Relaxed surfaces of LiPt2Al (I4/mmm)

Miller indices refer to the conventional cell with roughly a = 4.0 Å, c = 7.0 Å. A slab's termination, or an adsorbate's site, needn't be the most stable one. Unless it was free, the lattice is the bulk crystal's, which may come from another functional.

A (001) slab (10 Al, 10 Li and 20 Pt atoms), relaxed in r2SCAN:
40
Lattice="5.7617 0 0 0 5.7617 0 0 0 30.2863" pbc="T T F"
Li 0 0 7.044
Al 2.881 0 7.58
Pt 1.391 1.508 8.742
Pt 4.371 1.508 8.742
Pt 1.391 4.254 8.742
Pt 4.371 4.254 8.742
Al 0 0 10.279
Li 2.881 0 10.279
Al 2.881 2.881 10.334
Li 0 2.881 10.413
Pt 1.443 1.43 11.943
Pt 4.319 1.43 11.943
Pt 1.443 4.331 11.943
Pt 4.319 4.331 11.943
Li 0 0 13.541
Al 0 2.881 13.53
Li 2.881 2.881 13.536
Al 2.881 0 13.55
Pt 1.437 1.44 15.143
Pt 4.324 1.44 15.143
Pt 1.437 4.321 15.143
Pt 4.324 4.321 15.143
Li 2.881 0 16.75
Li 0 2.881 16.746
Al 2.881 2.881 16.736
Al 0 0 16.757
Pt 1.443 1.451 18.343
Pt 4.319 1.451 18.343
Pt 1.443 4.311 18.343
Pt 4.319 4.311 18.343
Li 0 0 19.873
Al 2.881 0 19.952
Al 0 2.881 20.008
Li 2.881 2.881 20.008
Pt 1.391 1.373 21.544
Pt 4.371 1.373 21.544
Pt 1.391 4.388 21.544
Pt 4.371 4.388 21.544
Al 2.881 2.881 22.706
Li 0 2.881 23.243
